Relaxed structures from a DFT study of Mn at the coincidence interface of Ir(111) with β-Si3N4(0001)

They can include metastable forms and reference structures, such as a clean host or a free molecule. Learned potentials proposed many of the starting structures, and made any amorphous part.

A periodic cell (Ir124MnN96Si72, net moment 3.8 μB), relaxed in r2SCAN with the first 67 atoms held:
293
Lattice="13.5935 0 0 -6.7967 11.7723 0 -0.6622 -0.2067 22.9038" pbc="T T T"
Ir -0.175 1.789 1.442
Ir 5.171 1.795 1.435
Ir 10.735 1.868 1.389
Ir 0.954 4.197 1.37
Ir -2.969 6.338 1.383
Ir -3.002 11.196 1.44
Ir -0.253 11.193 1.434
Ir 9.219 4.051 1.47
Ir 7.773 6.46 1.53
Ir -0.32 6.565 1.455
Ir 2.485 6.605 1.521
Ir 5.256 11.116 1.526
Ir -1.621 4.132 1.635
Ir 3.691 4.161 1.587
Ir 6.486 4.155 1.584
Ir -4.312 8.729 1.578
Ir 1.13 8.877 1.57
Ir 3.842 8.855 1.643
Ir -5.702 11.151 1.582
Ir 2.544 11.29 1.57
Ir 2.469 1.737 1.694
Ir 7.839 1.787 1.68
Ir 5.148 6.513 1.658
Ir 6.515 8.815 1.656
Ir -1.596 8.893 1.679
Si 2.797 -0.15 20.997
N 4.523 0.003 20.964
N 11.264 1.145 21
N 2.027 1.412 20.97
N 6.979 1.462 20.963
Si 5.244 1.575 20.997
N 0.154 5.288 21.009
N 8.917 5.367 21.014
N -2.249 8.92 20.965
N 1.953 9.21 21.017
N 6.962 9.413 21.047
Si -1.275 10.36 20.984
Si -1.239 2.528 21.108
Si 9.57 3.732 21.108
N 4.636 4.958 21.062
Si -1.589 5.54 21.111
Si 5.614 6.447 21.135
Si 2.742 7.613 21.112
Si 5.185 9.518 21.121
N -2.284 3.933 21.216
N 4.514 7.858 21.194
N 8.872 -0.081 22.366
Si 10.645 0.282 22.378
Si 7.887 1.444 22.43
Si 1.595 2.211 22.436
N 4.719 2.359 22.413
N 2.426 3.825 22.381
Si 4.23 4.003 22.446
Si 1.222 5.179 22.379
Si 8.481 6.345 22.387
N 6.786 6.453 22.375
N 2.162 6.594 22.355
N -4.546 8.063 22.375
Si -2.733 8.147 22.429
Si -5.604 9.538 22.435
Si 1.342 10.043 22.408
N -0.333 10.408 22.403
N 4.593 10.528 22.363
N -4.419 10.777 22.409
N -0.151 2.511 22.5
N 9.013 2.805 22.5
N -2.12 6.487 22.5
Ir 11.978 1.027 3.637
Ir 1.071 5.694 3.631
Ir 9.273 5.688 3.649
Ir 3.862 0.974 3.741
Ir 6.495 0.972 3.744
Ir 5.146 3.346 3.749
Ir 1.105 10.445 3.735
Ir -1.624 10.466 3.739
Ir 1.067 0.993 3.796
Ir 9.275 1.036 3.809
Ir 2.427 3.345 3.829
Ir -0.265 3.353 3.803
Ir 7.901 3.368 3.79
Ir 10.617 3.366 3.807
Ir -1.616 5.702 3.786
Ir 3.772 5.711 3.784
Ir 6.527 5.686 3.79
Ir -2.97 8.032 3.809
Ir -0.252 8.049 3.781
Ir 7.904 8.028 3.77
Ir 2.434 8.075 3.771
Ir 5.167 8.062 3.825
Ir -4.33 10.391 3.755
Ir 3.832 10.447 3.776
Ir 6.546 10.423 3.799
Ir 7.902 0.225 5.94
Ir -0.282 0.207 6.013
Ir 2.43 0.218 5.968
Ir 5.163 0.216 5.99
Ir 10.628 0.207 5.988
Ir -1.633 2.541 5.974
Ir 1.077 2.557 6.009
Ir 3.808 2.558 5.979
Ir 6.542 2.567 5.972
Ir 9.262 2.59 6.01
Ir -2.99 4.939 5.989
Ir -0.247 4.915 5.97
Ir 2.445 4.935 5.972
Ir 5.15 4.904 5.973
Ir 7.885 4.94 5.989
Ir -4.362 7.268 5.957
Ir -1.607 7.264 5.973
Ir 1.117 7.277 5.991
Ir 3.793 7.282 6.014
Ir 6.525 7.269 6.018
Ir -5.702 9.629 5.977
Ir -2.998 9.63 5.951
Ir -0.267 9.628 5.964
Ir 2.459 9.645 5.96
Ir 5.181 9.631 6.025
Ir -1.625 8.824 8.143
Ir 1.079 8.845 8.148
Ir -2.994 11.182 8.126
Ir -0.193 11.245 8.144
Ir 2.467 1.758 8.229
Ir 5.186 1.785 8.177
Ir 7.909 1.797 8.188
Ir 10.642 1.795 8.22
Ir -1.607 4.148 8.157
Ir 1.09 4.149 8.205
Ir 3.794 4.14 8.179
Ir 6.535 4.135 8.182
Ir 9.261 4.165 8.227
Ir -0.253 6.507 8.171
Ir 5.146 6.465 8.185
Ir -3.045 6.55 8.209
Ir -4.36 8.833 8.232
Ir 3.784 8.837 8.199
Ir 6.514 8.847 8.225
Ir -5.717 11.219 8.219
Ir 2.47 11.2 8.156
Ir -0.279 1.761 8.253
Ir 7.898 6.521 8.261
Ir 5.164 11.168 8.324
Ir 2.402 6.491 8.354
Ir -1.686 5.806 10.241
Ir -1.506 10.44 10.162
Ir 9.289 1.004 10.331
Ir 2.454 3.33 10.334
Ir 5.083 7.992 10.333
Ir -4.336 10.458 10.343
Ir 3.911 0.922 10.4
Ir 6.71 0.976 10.439
Ir -0.243 3.267 10.412
Ir 5.213 3.289 10.408
Ir 7.933 3.359 10.418
Ir 10.675 3.413 10.424
Ir 6.527 5.68 10.387
Ir 1.139 10.377 10.355
Ir 11.895 0.933 10.483
Ir 1.163 1.052 10.498
Ir 3.801 5.556 10.481
Ir 9.213 5.813 10.508
Mn -0.322 8.039 10.549
Ir 7.819 8.109 10.502
Ir -2.956 8.184 10.511
Ir 6.573 10.425 10.501
Ir 0.972 5.62 10.553
Ir 2.3 7.989 10.656
Ir 3.781 10.348 10.658
N 2.157 9.645 11.961
Si 5.176 1.824 12.412
N 7.014 9.305 12.358
Si 5.245 9.52 12.439
Si -1.42 10.37 12.428
N 4.33 0.187 12.494
N 11.583 1.085 12.509
N 1.698 1.232 12.5
N 6.813 1.336 12.503
Si -1.172 2.571 12.498
Si 9.383 3.756 12.454
N -2.391 3.862 12.51
N 0.164 5.43 12.517
N 8.991 5.41 12.522
Si -1.561 5.518 12.492
Si 5.79 6.307 12.472
Si 3.226 6.899 12.505
N 4.782 7.819 12.467
N -2.266 8.847 12.457
Si -4.199 11.548 12.452
N 4.26 5.402 12.649
Si 1.552 10.217 13.642
N 9.078 0.044 13.679
N -0.238 10.325 13.744
Si 10.863 0.21 13.782
Si 7.958 1.416 13.775
Si 1.469 2.294 13.82
N 2.208 3.907 13.767
N -4.556 7.864 13.818
Si -2.802 8.008 13.833
Si -5.578 9.282 13.81
N 4.714 2.631 13.877
N 8.951 2.869 13.876
Si 3.919 4.184 13.884
Si 1.163 5.334 13.872
Si 8.395 6.249 13.874
N -2.09 6.399 13.902
N 2.244 6.742 13.911
N 4.76 10.354 13.879
N -4.56 10.68 13.906
N -0.232 2.615 13.951
N 6.642 6.324 13.951
N 2.011 9.313 15.14
N 4.524 0.014 15.21
Si -1.225 10.329 15.232
N 11.325 1.047 15.273
N 2.007 1.442 15.275
N 6.996 1.443 15.263
Si 5.237 1.657 15.262
Si -1.258 2.504 15.331
Si 9.522 3.737 15.303
N -2.309 3.923 15.299
N 4.494 4.999 15.332
N 0.187 5.386 15.325
N 8.838 5.364 15.325
Si -1.581 5.543 15.328
Si 5.564 6.408 15.332
Si 2.738 7.689 15.268
N 4.516 7.849 15.25
N -2.259 8.884 15.272
N 7.004 9.283 15.268
Si 5.248 9.47 15.298
Si -4.048 11.597 15.286
Si 1.536 10.158 16.636
N 9.048 0.005 16.668
Si 10.813 0.189 16.701
Si 7.997 1.438 16.693
Si 1.521 2.317 16.712
N 4.753 2.509 16.716
N 9.027 2.884 16.746
N 2.243 3.944 16.725
Si 1.201 5.388 16.734
Si 8.327 6.232 16.741
N 2.221 6.849 16.723
N -4.547 7.855 16.726
Si -2.781 8.041 16.712
Si -5.594 9.287 16.713
N -0.232 10.316 16.668
N 4.749 10.339 16.731
N -4.563 10.738 16.719
N -0.249 2.482 16.76
Si 4.01 4.124 16.752
N -2.056 6.419 16.761
N 6.555 6.404 16.766
N 4.518 0.005 18.114
N 11.322 1.043 18.148
N 2.009 1.446 18.148
N 7.011 1.455 18.137
Si 5.238 1.629 18.142
N -2.263 8.892 18.142
N 2.015 9.294 18.108
Si -1.229 10.342 18.117
Si -4.048 11.594 18.147
Si -1.243 2.491 18.196
Si 9.543 3.744 18.189
N -2.284 3.929 18.216
N 4.53 4.978 18.19
N 0.207 5.395 18.171
N 8.803 5.358 18.176
Si -1.563 5.552 18.199
Si 5.561 6.428 18.207
Si 2.748 7.675 18.171
N 4.513 7.858 18.196
N 7 9.314 18.161
Si 5.229 9.48 18.184
N 9.051 0 19.613
Si 10.816 0.194 19.585
Si 8.012 1.446 19.571
Si 1.52 2.319 19.582
N -0.252 2.481 19.639
N 4.748 2.496 19.58
N 9.04 2.896 19.635
N 2.254 3.944 19.644
Si 4.037 4.118 19.624
Si 1.202 5.379 19.599
Si 8.321 6.23 19.605
N -2.047 6.415 19.64
N 6.561 6.431 19.635
N 2.249 6.808 19.607
N -4.558 7.859 19.636
Si -2.784 8.034 19.576
Si -5.605 9.312 19.605
Si 1.523 10.142 19.565
N -0.236 10.331 19.555
N 4.729 10.345 19.616
N -4.553 10.737 19.58

A periodic cell (Ir124MnN96Si72, net moment 3.4 μB), relaxed in r2SCAN with the first 67 atoms held:
293
Lattice="13.5935 0 0 -6.7967 11.7723 0 -0.6622 -0.2067 22.9038" pbc="T T T"
Ir -0.175 1.789 1.442
Ir 5.171 1.795 1.435
Ir 10.735 1.868 1.389
Ir 0.954 4.197 1.37
Ir -2.969 6.338 1.383
Ir -3.002 11.196 1.44
Ir -0.253 11.193 1.434
Ir 9.219 4.051 1.47
Ir 7.773 6.46 1.53
Ir -0.32 6.565 1.455
Ir 2.485 6.605 1.521
Ir 5.256 11.116 1.526
Ir -1.621 4.132 1.635
Ir 3.691 4.161 1.587
Ir 6.486 4.155 1.584
Ir -4.312 8.729 1.578
Ir 1.13 8.877 1.57
Ir 3.842 8.855 1.643
Ir -5.702 11.151 1.582
Ir 2.544 11.29 1.57
Ir 2.469 1.737 1.694
Ir 7.839 1.787 1.68
Ir 5.148 6.513 1.658
Ir 6.515 8.815 1.656
Ir -1.596 8.893 1.679
Si 2.797 -0.15 20.997
N 4.523 0.003 20.964
N 11.264 1.145 21
N 2.027 1.412 20.97
N 6.979 1.462 20.963
Si 5.244 1.575 20.997
N 0.154 5.288 21.009
N 8.917 5.367 21.014
N -2.249 8.92 20.965
N 1.953 9.21 21.017
N 6.962 9.413 21.047
Si -1.275 10.36 20.984
Si -1.239 2.528 21.108
Si 9.57 3.732 21.108
N 4.636 4.958 21.062
Si -1.589 5.54 21.111
Si 5.614 6.447 21.135
Si 2.742 7.613 21.112
Si 5.185 9.518 21.121
N -2.284 3.933 21.216
N 4.514 7.858 21.194
N 8.872 -0.081 22.366
Si 10.645 0.282 22.378
Si 7.887 1.444 22.43
Si 1.595 2.211 22.436
N 4.719 2.359 22.413
N 2.426 3.825 22.381
Si 4.23 4.003 22.446
Si 1.222 5.179 22.379
Si 8.481 6.345 22.387
N 6.786 6.453 22.375
N 2.162 6.594 22.355
N -4.546 8.063 22.375
Si -2.733 8.147 22.429
Si -5.604 9.538 22.435
Si 1.342 10.043 22.408
N -0.333 10.408 22.403
N 4.593 10.528 22.363
N -4.419 10.777 22.409
N -0.151 2.511 22.5
N 9.013 2.805 22.5
N -2.12 6.487 22.5
Ir 11.966 1.024 3.646
Ir 1.065 5.7 3.645
Ir 9.265 5.688 3.648
Ir 3.853 0.971 3.747
Ir 6.487 0.972 3.744
Ir 5.136 3.346 3.748
Ir -4.341 10.393 3.744
Ir 1.096 10.444 3.744
Ir -1.633 10.463 3.749
Ir 1.061 0.993 3.797
Ir 9.257 1.028 3.82
Ir -0.274 3.345 3.785
Ir 2.415 3.346 3.826
Ir 7.891 3.368 3.788
Ir 10.609 3.362 3.806
Ir -1.626 5.701 3.795
Ir 3.765 5.713 3.783
Ir 6.518 5.688 3.791
Ir -2.979 8.033 3.808
Ir 7.896 8.031 3.771
Ir -0.26 8.052 3.777
Ir 2.426 8.08 3.774
Ir 5.158 8.064 3.827
Ir 6.539 10.421 3.801
Ir 3.828 10.451 3.769
Ir -0.304 0.209 6.004
Ir 2.41 0.219 5.964
Ir 5.152 0.216 6.005
Ir 7.882 0.221 5.953
Ir 10.608 0.202 5.993
Ir -1.646 2.547 5.98
Ir 1.059 2.561 6.003
Ir 3.794 2.558 5.98
Ir 6.527 2.563 5.973
Ir 9.246 2.588 6.005
Ir -3.009 4.934 5.987
Ir -0.262 4.915 5.969
Ir 2.435 4.934 5.969
Ir 5.137 4.905 5.973
Ir 7.871 4.938 5.99
Ir -4.377 7.267 5.955
Ir -1.626 7.257 5.961
Ir 1.103 7.281 5.992
Ir 3.778 7.286 6.015
Ir 6.51 7.267 6.016
Ir -5.715 9.63 5.981
Ir -3.008 9.626 5.96
Ir -0.283 9.637 5.975
Ir 2.427 9.639 5.982
Ir 5.159 9.634 6.031
Ir -1.644 8.848 8.145
Ir -3.027 11.188 8.122
Ir 2.448 1.763 8.232
Ir 5.177 1.789 8.176
Ir 7.897 1.79 8.183
Ir 10.622 1.788 8.226
Ir -1.626 4.144 8.155
Ir 3.78 4.142 8.18
Ir 6.519 4.135 8.178
Ir 1.076 4.153 8.192
Ir 9.244 4.159 8.225
Ir -3.07 6.539 8.204
Ir -0.271 6.496 8.156
Ir 5.13 6.47 8.188
Ir -4.377 8.827 8.225
Ir 1.06 8.843 8.182
Ir 3.755 8.847 8.204
Ir 6.493 8.846 8.229
Ir -5.75 11.226 8.205
Ir -0.249 11.222 8.207
Ir 2.431 11.193 8.183
Ir -0.291 1.753 8.252
Ir 7.881 6.524 8.259
Ir 5.139 11.17 8.33
Ir 2.402 6.494 8.354
Mn -1.702 10.447 10.123
Ir -1.691 5.809 10.245
Ir 3.883 0.931 10.345
Ir 9.263 0.992 10.329
Ir 2.42 3.353 10.334
Ir -0.324 8.019 10.309
Ir 5.043 7.995 10.335
Ir -4.408 10.443 10.329
Ir 6.698 1.031 10.404
Ir -0.249 3.26 10.405
Ir 5.194 3.283 10.415
Ir 7.924 3.372 10.425
Ir 10.663 3.411 10.429
Ir 6.511 5.689 10.377
Ir 11.867 0.936 10.479
Ir 1.163 1.048 10.519
Ir 3.8 5.558 10.486
Ir 9.194 5.793 10.496
Ir 7.818 8.115 10.51
Ir -2.974 8.192 10.504
Ir 6.518 10.423 10.519
Ir 0.956 5.623 10.555
Ir 0.885 10.367 10.631
Ir 2.284 8.015 10.69
Ir 3.7 10.352 10.657
N 2.179 9.646 12.023
N 4.501 0.08 12.354
Si 5.232 1.795 12.386
N -2.111 8.905 12.385
N 7.041 9.286 12.352
Si 5.267 9.521 12.43
Si -1.05 10.32 12.397
Si -4.07 11.498 12.421
N 11.614 1.086 12.505
N 1.838 1.212 12.493
N 6.88 1.362 12.495
Si -1.135 2.568 12.493
Si 9.416 3.76 12.459
N -2.358 3.861 12.513
N 0.192 5.412 12.517
N 9.019 5.41 12.517
Si -1.529 5.51 12.49
Si 5.821 6.323 12.472
Si 3.248 6.899 12.509
N 4.794 7.824 12.471
N 4.295 5.403 12.648
N 9.136 0.053 13.711
Si 1.653 10.214 13.711
Si 10.909 0.218 13.787
Si 8.005 1.419 13.78
Si 1.528 2.275 13.809
N 2.247 3.899 13.758
N -4.478 7.887 13.768
Si -2.714 8.055 13.776
Si -5.526 9.29 13.792
N -0.119 10.316 13.845
N -0.18 2.589 13.937
N 4.733 2.593 13.852
N 8.991 2.874 13.88
Si 3.958 4.167 13.867
Si 1.198 5.326 13.87
N 6.692 6.347 13.944
Si 8.452 6.27 13.862
N -2.042 6.424 13.883
N 2.276 6.738 13.921
N 4.792 10.354 13.872
N -4.485 10.673 13.89
N 4.567 0.014 15.199
N 4.56 7.84 15.25
N 2.089 9.308 15.19
N 11.369 1.051 15.276
N 2.045 1.434 15.277
N 7.033 1.446 15.26
Si 5.273 1.652 15.253
Si -1.212 2.507 15.322
Si 9.562 3.746 15.302
N -2.266 3.931 15.283
N 4.542 4.982 15.317
N 0.22 5.383 15.321
N 8.882 5.377 15.318
Si -1.546 5.557 15.315
Si 5.607 6.4 15.323
Si 2.786 7.675 15.284
N -2.211 8.894 15.253
N 7.049 9.291 15.25
Si 5.287 9.467 15.29
Si -1.182 10.337 15.256
Si -4.005 11.593 15.279
N 9.079 0.007 16.677
Si 10.846 0.19 16.699
Si 8.027 1.442 16.694
Si 1.551 2.314 16.709
N 4.78 2.505 16.706
N 9.056 2.891 16.742
N 2.273 3.941 16.718
Si 4.04 4.12 16.741
Si 1.228 5.383 16.734
Si 8.358 6.236 16.737
N -2.027 6.426 16.749
N 2.254 6.84 16.732
N -4.519 7.86 16.709
Si -2.752 8.046 16.692
Si -5.564 9.292 16.706
Si 1.572 10.158 16.664
N -0.198 10.318 16.694
N 4.784 10.339 16.723
N -4.53 10.739 16.713
N -0.219 2.486 16.759
N 6.585 6.401 16.765
N 4.537 0.005 18.114
N 11.344 1.043 18.148
N 2.026 1.445 18.149
N 7.031 1.46 18.134
Si 5.257 1.629 18.138
N -2.247 8.892 18.134
N 2.038 9.291 18.128
Si -1.212 10.341 18.126
Si -4.029 11.594 18.146
Si -1.223 2.494 18.192
Si 9.562 3.748 18.189
N -2.266 3.932 18.21
N 4.55 4.976 18.183
N 0.225 5.394 18.167
N 8.825 5.362 18.175
Si -1.545 5.556 18.192
Si 5.581 6.426 18.202
Si 2.77 7.672 18.18
N 4.534 7.857 18.195
N 7.021 9.314 18.151
Si 5.25 9.48 18.18
N 9.06 0.002 19.615
Si 10.826 0.195 19.582
Si 8.02 1.448 19.573
Si 1.529 2.319 19.581
N -0.243 2.483 19.64
N 4.758 2.495 19.575
N 9.049 2.898 19.633
N 2.263 3.943 19.641
Si 4.046 4.118 19.619
Si 1.21 5.377 19.601
Si 8.33 6.231 19.603
N -2.037 6.416 19.634
N 6.57 6.429 19.636
N 2.26 6.805 19.61
N -4.55 7.86 19.631
Si -2.775 8.034 19.57
Si -5.597 9.312 19.604
Si 1.532 10.144 19.574
N -0.227 10.331 19.564
N 4.74 10.345 19.611
N -4.545 10.737 19.577

A periodic cell (Ir125MnN96Si72, net moment 4.4 μB), relaxed in r2SCAN with the first 67 atoms held:
294
Lattice="13.5935 0 0 -6.7967 11.7723 0 -0.6622 -0.2067 22.9038" pbc="T T T"
Ir -0.175 1.789 1.442
Ir 5.171 1.795 1.435
Ir 10.735 1.868 1.389
Ir 0.954 4.197 1.37
Ir -2.969 6.338 1.383
Ir -3.002 11.196 1.44
Ir -0.253 11.193 1.434
Ir 9.219 4.051 1.47
Ir 7.773 6.46 1.53
Ir -0.32 6.565 1.455
Ir 2.485 6.605 1.521
Ir 5.256 11.116 1.526
Ir -1.621 4.132 1.635
Ir 3.691 4.161 1.587
Ir 6.486 4.155 1.584
Ir -4.312 8.729 1.578
Ir 1.13 8.877 1.57
Ir 3.842 8.855 1.643
Ir -5.702 11.151 1.582
Ir 2.544 11.29 1.57
Ir 2.469 1.737 1.694
Ir 7.839 1.787 1.68
Ir 5.148 6.513 1.658
Ir 6.515 8.815 1.656
Ir -1.596 8.893 1.679
Si 2.797 -0.15 20.997
N 4.523 0.003 20.964
N 11.264 1.145 21
N 2.027 1.412 20.97
N 6.979 1.462 20.963
Si 5.244 1.575 20.997
N 0.154 5.288 21.009
N 8.917 5.367 21.014
N -2.249 8.92 20.965
N 1.953 9.21 21.017
N 6.962 9.413 21.047
Si -1.275 10.36 20.984
Si -1.239 2.528 21.108
Si 9.57 3.732 21.108
N 4.636 4.958 21.062
Si -1.589 5.54 21.111
Si 5.614 6.447 21.135
Si 2.742 7.613 21.112
Si 5.185 9.518 21.121
N -2.284 3.933 21.216
N 4.514 7.858 21.194
N 8.872 -0.081 22.366
Si 10.645 0.282 22.378
Si 7.887 1.444 22.43
Si 1.595 2.211 22.436
N 4.719 2.359 22.413
N 2.426 3.825 22.381
Si 4.23 4.003 22.446
Si 1.222 5.179 22.379
Si 8.481 6.345 22.387
N 6.786 6.453 22.375
N 2.162 6.594 22.355
N -4.546 8.063 22.375
Si -2.733 8.147 22.429
Si -5.604 9.538 22.435
Si 1.342 10.043 22.408
N -0.333 10.408 22.403
N 4.593 10.528 22.363
N -4.419 10.777 22.409
N -0.151 2.511 22.5
N 9.013 2.805 22.5
N -2.12 6.487 22.5
Ir 11.985 1.024 3.637
Ir 1.075 5.69 3.633
Ir 9.28 5.683 3.643
Ir 3.865 0.969 3.736
Ir 6.501 0.971 3.745
Ir 5.149 3.342 3.747
Ir -4.326 10.392 3.739
Ir 1.113 10.441 3.74
Ir -1.618 10.468 3.733
Ir 1.076 0.988 3.8
Ir 9.285 1.031 3.806
Ir -0.255 3.34 3.786
Ir 2.43 3.339 3.828
Ir 7.911 3.363 3.784
Ir 10.626 3.36 3.807
Ir -1.609 5.693 3.783
Ir 3.777 5.709 3.783
Ir 6.53 5.677 3.782
Ir -2.962 8.03 3.802
Ir -0.246 8.045 3.769
Ir 7.908 8.027 3.761
Ir 2.44 8.074 3.77
Ir 5.171 8.061 3.824
Ir 6.554 10.42 3.804
Ir 3.842 10.453 3.761
Ir 7.91 0.22 5.932
Ir -4.351 7.259 5.933
Ir -2.982 9.623 5.945
Ir -0.258 9.629 5.944
Ir -0.272 0.196 6.017
Ir 2.443 0.209 5.976
Ir 5.172 0.215 5.985
Ir 10.638 0.195 5.986
Ir -1.617 2.537 5.976
Ir 1.084 2.551 6.011
Ir 3.817 2.555 5.969
Ir 6.55 2.562 5.969
Ir 9.269 2.579 5.997
Ir -2.982 4.927 5.978
Ir -0.239 4.909 5.97
Ir 2.454 4.927 5.968
Ir 5.154 4.9 5.973
Ir 7.891 4.933 5.984
Ir -1.601 7.254 5.952
Ir 1.131 7.271 5.973
Ir 3.805 7.274 6.009
Ir 6.532 7.256 5.997
Ir -5.688 9.623 5.972
Ir 2.464 9.633 5.971
Ir 5.188 9.624 6.017
Ir -0.243 6.483 8.133
Ir -1.617 8.816 8.113
Ir 1.099 8.834 8.139
Ir -2.969 11.172 8.127
Ir -0.182 11.245 8.141
Ir 2.491 1.748 8.217
Ir 5.197 1.779 8.172
Ir 7.92 1.787 8.178
Ir 10.647 1.788 8.207
Ir -1.6 4.135 8.155
Ir 1.099 4.14 8.2
Ir 3.804 4.128 8.177
Ir 6.547 4.123 8.181
Ir 9.272 4.14 8.213
Ir -3.026 6.519 8.182
Ir 5.159 6.459 8.189
Ir 7.914 6.48 8.193
Ir -4.326 8.824 8.176
Ir 3.802 8.826 8.195
Ir 6.526 8.823 8.218
Ir -5.703 11.2 8.226
Ir 2.484 11.195 8.152
Ir -0.266 1.746 8.255
Ir 2.425 6.48 8.344
Ir 5.177 11.154 8.325
Ir -1.661 5.812 10.241
Ir -1.482 10.405 10.169
Ir 9.298 0.989 10.322
Ir 2.458 3.329 10.331
Ir -0.275 8.02 10.286
Ir 7.951 8.04 10.329
Ir 3.925 0.907 10.397
Ir 6.715 0.979 10.431
Ir -0.229 3.26 10.421
Ir 5.217 3.282 10.402
Ir 7.957 3.354 10.417
Ir 10.691 3.397 10.423
Ir 6.546 5.689 10.392
Ir 5.125 7.997 10.355
Ir -4.329 10.42 10.362
Ir 1.161 10.383 10.351
Ir 11.906 0.923 10.49
Ir 1.181 1.045 10.476
Ir 3.82 5.552 10.467
Ir 9.222 5.774 10.482
Ir 6.607 10.316 10.492
Ir 0.974 5.618 10.581
Ir -2.923 8.199 10.575
Ir 2.323 7.994 10.656
Ir 3.794 10.349 10.684
N 2.152 9.66 11.975
Si 5.17 1.856 12.402
Si 9.342 3.776 12.441
Si -1.423 10.385 12.43
N 4.348 0.209 12.499
N 6.798 1.359 12.497
Si -1.194 2.649 12.495
N -2.429 3.888 12.522
N 0.127 5.429 12.533
N 8.98 5.434 12.525
Si -1.596 5.55 12.496
Si 5.779 6.309 12.464
Si 3.217 6.892 12.499
N 4.772 7.827 12.5
N -2.348 8.916 12.491
Si 5.084 9.544 12.511
Si -4.136 11.514 12.452
N 11.664 1.067 12.599
N 1.643 1.16 12.569
N 4.252 5.404 12.642
N 6.81 9.732 12.594
Mn -0.108 0.051 12.75
Si 1.528 10.228 13.644
N 9.024 0.079 13.688
Si 10.765 0.254 13.847
Si 7.918 1.452 13.775
N 2.2 3.925 13.765
N -4.625 7.898 13.798
Si -2.856 8.042 13.843
N -0.256 10.333 13.75
Si 1.484 2.326 13.852
N 4.693 2.642 13.879
N 8.937 2.886 13.876
Si 3.914 4.201 13.885
Si 1.141 5.355 13.871
Si 8.366 6.263 13.866
N -2.124 6.435 13.907
N 2.233 6.749 13.908
Si -5.642 9.32 13.853
N -4.568 10.691 13.935
N -0.235 2.608 13.964
N 6.617 6.338 13.953
N 4.604 10.383 13.967
N 1.98 9.322 15.144
N 4.513 0.028 15.22
Si -1.243 10.338 15.236
N 11.295 1.081 15.31
N 2 1.456 15.295
N 6.974 1.47 15.267
Si 5.217 1.673 15.266
Si 9.506 3.759 15.299
N -2.321 3.948 15.296
N 4.479 5.013 15.336
N 0.17 5.401 15.326
N 8.822 5.385 15.321
Si -1.599 5.573 15.327
Si 5.544 6.424 15.336
Si 2.712 7.7 15.268
N 4.49 7.865 15.267
N -2.295 8.905 15.282
N 6.959 9.322 15.312
Si 5.194 9.489 15.346
Si -4.05 11.607 15.309
Si -1.273 2.534 15.351
Si 1.516 10.166 16.641
N 9.028 0.017 16.67
Si 10.789 0.206 16.734
Si 7.981 1.456 16.692
Si 1.511 2.332 16.731
N 4.735 2.521 16.72
N 9.015 2.9 16.741
N 2.229 3.957 16.726
Si 1.186 5.401 16.736
Si 8.31 6.245 16.741
N 2.205 6.859 16.724
N -4.568 7.871 16.725
Si -2.8 8.056 16.721
Si -5.615 9.304 16.738
N -0.249 10.324 16.671
N -4.578 10.751 16.734
N -0.26 2.494 16.771
Si 3.996 4.137 16.756
N -2.07 6.436 16.766
N 6.539 6.418 16.766
N 4.722 10.359 16.774
N 4.509 0.015 18.117
N 7.002 1.467 18.138
Si 5.229 1.638 18.145
N -2.276 8.902 18.148
N 2.004 9.301 18.108
Si -1.241 10.349 18.122
N 11.31 1.057 18.167
N 2.002 1.455 18.156
Si -1.253 2.503 18.208
Si 9.533 3.754 18.188
N -2.294 3.939 18.215
N 4.521 4.986 18.193
N 0.197 5.402 18.173
N 8.794 5.367 18.172
Si -1.572 5.562 18.2
Si 5.551 6.436 18.212
Si 2.738 7.683 18.172
N 4.503 7.865 18.202
N 6.988 9.322 18.181
Si 5.218 9.486 18.207
Si -4.055 11.603 18.158
N 9.045 0.003 19.611
Si 10.808 0.198 19.597
Si 8.007 1.452 19.57
Si 1.517 2.325 19.591
N -0.254 2.488 19.641
N 4.743 2.5 19.583
N 9.036 2.901 19.632
N 2.25 3.949 19.644
Si 4.032 4.122 19.628
Si 1.197 5.384 19.599
Si 8.317 6.233 19.607
N -2.051 6.419 19.642
N 6.558 6.434 19.634
N 2.244 6.812 19.606
N -4.562 7.862 19.636
Si -2.788 8.037 19.581
Si -5.607 9.314 19.614
Si 1.518 10.145 19.569
N -0.241 10.334 19.553
N 4.719 10.35 19.629
N -4.557 10.739 19.584
